Relaxed structures from a DFT study of an N dangling bond (backed by two Si) near the interface of SiO2 on Si3N4

They can include metastable forms and reference structures, such as a clean host or a free molecule. Learned potentials proposed many of the starting structures, and made any amorphous part.

A periodic cell (H21N162O150Si194, net moment 1 μB), relaxed in HSE06:
527
Lattice="11.3 11.3 0 -11.3 11.3 0 0.0291 0.0511 25.4063" pbc="T T T"
O 6.303 10.15 0.141
Si 6.869 8.63 0.244
O -4.986 10.164 0.164
Si -4.432 8.639 0.251
Si -8.076 9.743 0.316
Si 3.218 9.728 0.31
O -0.807 10.594 0.336
O 10.497 10.593 0.327
O -2.285 5.899 0.363
N 1.796 6.473 0.356
N -0.579 7.873 0.441
O -2.286 17.204 0.362
N 1.802 17.787 0.353
N -0.577 19.177 0.439
Si -1.665 2.259 0.699
Si -1.683 13.557 0.717
O 5.008 5.919 0.799
N -7.103 8.378 0.816
N 4.196 8.368 0.816
O 5.002 17.23 0.79
N 1.679 9.267 0.881
N 1.683 20.58 0.883
O -0.216 2.954 0.951
O -0.23 14.252 0.956
Si 1.156 2.032 1.069
N 3.778 11.146 1.089
N -7.51 11.155 1.103
Si 1.146 13.338 1.068
Si -5.162 16.093 1.095
Si 6.131 16.105 1.082
N -2.999 3.103 1.296
Si 3.491 3.831 1.344
Si -5.779 10.923 1.315
Si 5.51 10.915 1.285
N -3.011 14.398 1.328
Si 3.481 15.142 1.327
Si -1.289 6.619 1.413
Si -1.286 17.921 1.411
N 6.268 12.343 1.621
N -5.016 12.34 1.688
O -8.742 13.846 1.691
O 2.553 13.858 1.679
N 5.091 14.821 1.723
N -4.673 7.971 1.833
N 6.63 7.973 1.831
N 9.264 12.178 1.83
N -6.201 14.813 1.752
Si -0.676 11.135 1.894
Si 10.621 11.134 1.885
N -2.032 12.178 1.853
N -0.094 5.514 2.011
Si 1.527 6.136 1.977
N -0.086 16.82 2.002
Si 1.532 17.447 1.972
Si -3.513 12.907 2.142
Si 7.775 12.904 2.078
N 0.677 0.888 2.219
N 0.681 12.191 2.221
N 2.718 4.966 2.347
N 2.723 16.276 2.341
N -4.188 5.289 2.429
Si -6.268 8.422 2.38
Si 5.035 8.423 2.376
N -4.185 16.594 2.438
Si 1.306 9.196 2.577
Si 1.306 20.503 2.578
Si 5.518 13.463 2.722
Si -3.266 3.9 2.806
N -6.099 10.056 2.819
N 5.205 10.063 2.802
Si -5.765 13.47 2.779
Si -3.269 15.206 2.833
N -2.151 7.111 2.899
H -1.024 9.06 2.946
N -0.313 9.776 2.859
Si -7.542 11.028 2.898
Si 3.755 11.025 2.883
N -2.148 18.41 2.9
H -1.026 20.36 2.945
N -0.316 21.078 2.854
Si -3.906 6.928 2.954
Si -3.904 18.232 2.953
N 1.475 7.547 3.084
N 1.478 18.854 3.082
N 7.074 13.852 3.413
Si -0.322 4.62 3.462
H 3.621 6.897 3.469
N -8.918 10.191 3.517
N 2.384 10.188 3.512
N -4.21 13.871 3.477
Si -0.309 15.926 3.451
H 3.631 18.175 3.464
N 4.305 12.572 3.63
N 0.872 3.424 3.745
N -1.811 3.85 3.742
N -6.898 7.483 3.687
N 4.404 7.493 3.688
N -6.996 12.57 3.654
N 0.882 14.729 3.738
N -1.795 15.164 3.735
Si 0.703 1.694 3.832
Si 0.708 12.998 3.831
Si 2.385 15.542 3.846
Si 2.375 4.238 3.854
H -1.577 1.875 4.103
H -1.58 13.169 4.115
N -0.841 1.279 4.447
Si -1.65 6.716 4.533
N -0.832 12.589 4.457
Si -1.647 18.011 4.534
N -0.143 5.997 4.647
N -4.479 7.38 4.58
N 6.823 7.383 4.58
N -0.137 17.3 4.64
N 2.408 5.665 4.734
Si 1.339 6.919 4.727
N 2.413 16.967 4.732
Si 1.344 18.221 4.723
N -9.351 12.441 4.909
N 1.959 12.441 4.904
N 3.421 3.523 5.003
N 3.431 14.824 4.993
N -2.87 5.554 5.108
Si -9.414 10.716 5.102
Si 1.891 10.717 5.098
Si -7.787 13.159 5.113
Si 3.523 13.161 5.103
N -2.876 16.847 5.116
Si -6.061 7.202 5.157
Si 5.24 7.208 5.156
H 7.415 13.759 5.2
Si -2.259 15.323 5.44
Si -2.276 4.021 5.458
N 0.324 10.41 5.672
N 0.318 21.706 5.673
N -2.04 7.773 5.846
Si -1.022 11.605 5.779
Si 10.277 11.603 5.777
N -2.039 19.069 5.846
Si -3.52 6.847 5.92
Si -3.521 18.147 5.92
Si 3.302 4.988 5.961
N 4.86 5.668 6.014
N -3.129 13.96 6.002
N 8.06 14.008 5.959
Si 3.306 16.286 5.959
N 4.866 16.96 6.018
N 1.855 7.693 6.216
N -8.239 10.134 6.242
N 3.069 10.136 6.236
N 1.853 18.991 6.214
N -2.382 10.673 6.269
N 8.915 10.673 6.27
H -0.381 16.239 6.331
H -0.468 5.012 6.373
H -5.758 10.662 6.422
H 5.551 10.665 6.418
N -6.245 8.267 6.552
N 5.061 8.272 6.553
N -1.095 15.586 6.627
N -1.138 4.309 6.659
N -7.141 12.822 6.689
N 4.176 12.828 6.68
Si -7.952 8.515 6.797
Si 3.353 8.518 6.797
Si -2.011 9.078 6.891
Si -2.011 20.377 6.89
Si -7.03 11.121 6.971
Si 4.278 11.125 6.966
N -0.577 0.844 7.316
N -0.574 12.14 7.322
N 2.28 5.165 7.373
N -4.303 6.548 7.394
Si 0.351 10.629 7.377
N 2.278 16.462 7.37
Si -5.512 16.569 7.418
Si 5.79 16.565 7.429
N -4.303 17.849 7.393
Si 0.346 21.933 7.379
Si -3.861 13.773 7.535
Si 7.466 13.784 7.548
N -5.249 14.831 7.604
N 6.061 14.837 7.648
Si 1.831 6.787 7.743
N -3.617 9.153 7.726
N 7.689 9.154 7.733
Si -3.335 10.886 7.731
Si 7.976 10.889 7.743
Si 1.827 18.085 7.741
Si -4.981 8.127 7.845
Si 6.323 8.13 7.847
N -0.545 9.275 7.947
N -4.52 12.158 7.911
N 6.793 12.164 7.912
N -0.548 20.576 7.948
N -9.677 11.503 8.139
N 1.633 11.497 8.132
Si -6.638 13.837 8.075
Si 4.676 13.84 8.082
Si -1.052 3.792 8.246
Si -1.043 15.085 8.223
N 0.581 3.153 8.268
N 3.17 7.682 8.325
N 0.589 14.446 8.267
N 3.162 18.983 8.325
Si 0.526 1.489 8.407
Si 0.539 12.783 8.405
N -2.376 2.71 8.505
N -2.377 13.999 8.472
Si 1.951 4.06 8.628
Si 1.958 15.357 8.627
N -7.095 10.837 8.699
N 4.213 10.837 8.693
N 4.911 5.529 8.844
N 4.903 16.836 8.846
N 0.585 6.945 8.94
N -8.039 14.385 8.877
N 3.267 14.382 8.876
N 0.58 18.243 8.938
N -2.433 11.146 9.169
N 8.873 11.156 9.182
Si -5.648 11.665 9.229
Si 5.661 11.664 9.229
Si 0.239 8.598 9.295
Si 0.236 19.897 9.296
Si 4.303 7.004 9.435
Si -8.715 10.965 9.428
Si 2.593 10.962 9.425
Si 4.297 18.309 9.436
N -5.684 8.141 9.458
N 5.62 8.137 9.459
Si -1.884 12.734 9.55
N -1.081 4.856 9.59
Si 9.405 12.751 9.576
N -1.081 16.142 9.574
H -6.016 16.272 9.603
H 5.274 16.278 9.604
N -6.21 13.158 9.695
N 5.092 13.151 9.702
N 1.69 9.542 9.857
N 1.685 20.843 9.859
N -0.215 1.261 9.965
N -0.21 12.548 9.958
H -1.926 4.826 10.139
H -1.939 16.138 10.104
N 1.706 4.826 10.161
Si 0.246 5.737 10.202
N 1.706 16.123 10.159
Si 0.242 17.03 10.195
N -4.84 10.647 10.29
N 6.466 10.642 10.29
Si -7.74 13.593 10.408
Si 3.563 13.59 10.409
Si -3.254 11.178 10.661
Si 8.05 11.174 10.671
N -8.896 12.29 10.661
N 2.406 12.288 10.658
Si -5.431 9.134 10.835
Si 5.872 9.132 10.836
N -0.394 8.677 10.886
N -2.85 12.874 10.948
N -0.397 19.975 10.887
N 3.866 6.484 11.027
H -2.499 7.035 11.036
N 8.439 12.87 10.972
N 3.862 17.786 11.028
H -2.502 18.332 11.032
Si 2.926 5.017 11.344
Si 2.925 16.316 11.344
Si 0.648 0.853 11.365
Si 0.652 12.15 11.362
Si 1.176 9.205 11.456
Si 1.171 20.505 11.457
N -7.633 14.771 11.704
N 3.667 14.77 11.704
N -0.13 6.25 11.837
Si -1.325 7.535 11.764
N -0.134 17.544 11.832
Si -1.328 18.831 11.762
O -4.245 8.743 11.909
O 7.054 8.74 11.914
N -6.824 9.164 11.906
N 4.477 9.163 11.905
N -2.595 10.762 12.214
N 8.708 10.753 12.225
Si -7.535 7.631 12.31
Si 3.768 7.63 12.309
N -10.351 10.671 12.266
N 0.952 10.67 12.265
N 2.042 8.011 12.391
N 2.038 19.31 12.39
Si -2.215 12.474 12.466
Si 9.083 12.465 12.482
N -0.513 1.587 12.588
N -0.51 12.89 12.581
O 2.235 5.415 12.773
O 2.232 16.713 12.771
Si 1.156 6.614 12.928
O -5.698 16.033 12.933
O 5.601 16.035 12.933
Si 1.153 17.912 12.925
Si -3.856 9.937 12.987
Si 7.443 9.932 12.993
N -5.207 11.058 13.019
N 6.094 11.056 13.022
Si -6.776 14.83 13.248
Si 4.525 14.829 13.248
N -1.689 8.165 13.313
Si -6.68 10.236 13.304
Si 4.62 10.234 13.304
N -1.69 19.458 13.313
H -1.119 8.979 13.515
O -8.029 11.114 13.504
O 3.272 11.114 13.503
H -1.122 20.275 13.511
O -3.262 12.948 13.639
O -5.896 13.535 13.58
O 5.409 13.536 13.582
N 4.659 7.049 13.746
N -6.642 7.051 13.746
O 8.04 12.936 13.66
Si -9.59 10.742 13.785
Si 1.712 10.743 13.784
Si -5.29 5.961 13.908
O -3.844 6.753 13.884
Si -4.787 12.444 13.936
Si 6.511 12.441 13.943
Si -5.289 17.258 13.91
O -3.843 18.048 13.888
Si 0.116 1.877 14.128
Si 0.115 13.177 14.124
O 1.172 3.087 14.2
O 1.169 14.389 14.203
O 0.842 6.887 14.507
Si -2.888 7.941 14.512
O 0.842 18.184 14.505
Si -2.887 19.238 14.515
O 3.592 3.728 14.605
N -3.724 9.444 14.636
N 7.573 9.439 14.642
O -10.359 11.869 14.609
O 0.942 11.871 14.604
O 3.592 15.026 14.604
O 1.522 9.427 14.67
O 1.519 20.725 14.668
N -6.442 9.546 14.887
N 4.855 9.543 14.888
O -1.052 2.135 15.19
Si -6.775 7.919 15.235
Si 4.524 7.916 15.235
O -1.055 13.43 15.186
O -5.098 5.163 15.317
O -5.1 16.459 15.318
Si 2.239 3.292 15.416
O -4.894 11.833 15.45
Si 2.239 14.591 15.417
Si 1.537 19.322 15.449
Si 1.538 8.024 15.451
O 6.397 11.828 15.456
Si -5.006 10.196 15.617
Si 6.289 10.191 15.621
O 3.056 7.629 15.821
O 3.056 18.932 15.819
O -2.188 7.761 15.954
O -2.184 19.06 15.955
O -8.881 13.181 16.247
O 2.419 13.179 16.247
O -5.662 7.399 16.321
O 5.638 7.397 16.321
O 1.533 4.373 16.451
O 1.537 15.673 16.453
Si -4.964 5.971 16.706
Si -4.963 17.269 16.707
Si -1.057 1.984 16.791
O -0.79 5.805 16.833
Si -1.056 13.28 16.787
O -0.79 17.101 16.832
O 0.832 8.246 16.877
O 0.833 19.543 16.876
Si -1.998 6.796 17.233
O -5.136 9.973 17.229
O 6.156 9.969 17.233
O -2.542 12.845 17.166
O 8.756 12.846 17.167
Si -1.997 18.093 17.233
O 0.091 0.969 17.273
O -3.473 6.102 17.329
O 0.092 12.264 17.269
O -3.472 17.401 17.328
Si 0.213 4.668 17.391
Si -9.604 12.2 17.374
Si 1.697 12.199 17.375
Si 0.215 15.967 17.392
O -0.722 3.372 17.503
O -9.33 10.579 17.484
O 1.973 10.578 17.488
O -0.717 14.667 17.5
O -5.819 16.427 17.744
O 5.479 16.427 17.741
Si 1.226 9.253 18.099
Si 1.224 20.554 18.096
O -6.605 14.096 18.387
O 4.692 14.098 18.391
Si -5.454 10.772 18.609
Si 5.843 10.771 18.613
Si -3.317 13.088 18.551
Si 7.98 13.088 18.551
O -4.013 14.55 18.595
O 7.283 14.55 18.596
O -1.641 7.517 18.653
O -0.198 9.694 18.736
O -4.453 12.001 18.708
O 6.846 11.998 18.706
O -9.024 12.871 18.732
O 2.274 12.873 18.733
Si -5.486 15.213 18.739
Si 5.812 15.215 18.74
O -1.639 18.814 18.654
O -0.202 20.994 18.73
O -6.908 11.465 18.755
O 4.391 11.467 18.762
O 0.592 5.075 18.892
O 0.59 16.377 18.893
Si -7.461 12.942 19.135
Si 3.836 12.944 19.139
O 2.103 8.4 19.19
O 2.102 19.705 19.191
Si -1.318 8.846 19.545
Si -1.317 20.144 19.544
O -2.242 12.797 19.712
O 9.053 12.798 19.713
O -2.733 9.58 19.775
O 8.566 9.573 19.779
O -5.257 9.837 19.923
O 6.043 9.836 19.927
O 3.84 6.563 20.214
O -5.549 15.931 20.177
O 5.751 15.939 20.175
O 3.842 17.873 20.217
Si 0.741 4.963 20.493
Si 2.507 7.468 20.475
Si 0.74 16.268 20.494
Si 2.507 18.776 20.477
O 1.846 3.807 20.725
O -7.374 13.402 20.679
O 3.922 13.406 20.682
O 1.845 15.113 20.728
O 1.314 6.435 20.909
Si -3.926 9.844 20.853
Si 7.373 9.839 20.856
O 1.315 17.74 20.908
Si 4.843 5.612 21.083
O -0.698 8.745 21.054
Si 4.845 16.92 21.083
O -0.689 20.047 21.05
Si -2.327 12.288 21.245
Si 8.971 12.287 21.245
O -0.641 4.539 21.283
O -0.643 15.846 21.284
Si 3.137 3.237 21.512
O -3.632 11.326 21.492
O 7.669 11.322 21.495
Si 3.137 14.545 21.514
O -1.061 11.358 21.615
O 10.24 11.358 21.609
O 2.871 8.448 21.723
O 2.87 19.759 21.724
O -2.331 2.402 22.036
O 4 4.535 21.959
O -5.505 6.538 21.987
O 5.791 6.533 21.984
O -4.032 8.713 22.008
O 7.265 8.708 22.011
O -2.332 13.705 22.033
O 4.001 15.843 21.958
Si -0.463 9.953 22.142
Si -0.46 21.256 22.138
O -10.185 10.266 22.372
O 1.115 10.255 22.37
Si -1.256 3.55 22.456
Si -1.257 14.854 22.455
O -8.639 13.759 22.819
O 2.662 13.772 22.825
Si -4.49 7.411 22.88
Si 6.809 7.402 22.879
O -0.013 2.69 23.004
Si -9.113 9.213 22.97
Si 2.183 9.199 22.968
O -0.013 13.993 22.998
O -3.212 6.495 23.286
O -3.214 17.784 23.283
O -1.167 9.462 23.506
O -1.169 20.761 23.499
Si 1.409 2.941 23.686
O -1.976 4.334 23.68
Si 1.405 14.253 23.685
O -1.975 15.631 23.685
O 1.461 4.617 23.76
O 1.273 8.142 23.799
O 1.451 15.932 23.754
O 1.275 19.456 23.801
O 3.679 6.54 24.022
O 3.677 17.855 24.013
O -8.083 9.837 24.069
O 3.215 9.822 24.064
Si -2.967 5.367 24.436
N -5.19 7.803 24.396
N 6.112 7.787 24.397
Si -2.968 16.663 24.439
Si 2.546 5.5 24.598
Si 2.54 16.816 24.587
H -1.783 13.132 24.748
H 9.544 13.132 24.732
O 1.503 1.892 24.917
O 1.493 13.204 24.915
O -4.375 4.769 25.021
O -4.37 16.059 25.031
Si -6.593 7.176 25.139
Si 4.711 7.161 25.145
Si -1.341 9.273 25.097
Si -1.341 20.573 25.09
O 3.36 4.235 25.203
O 3.352 15.548 25.188
Si 1.075 7.99 25.391
O -2.859 8.887 25.36
O 8.442 8.888 25.356
Si 1.079 19.304 25.392
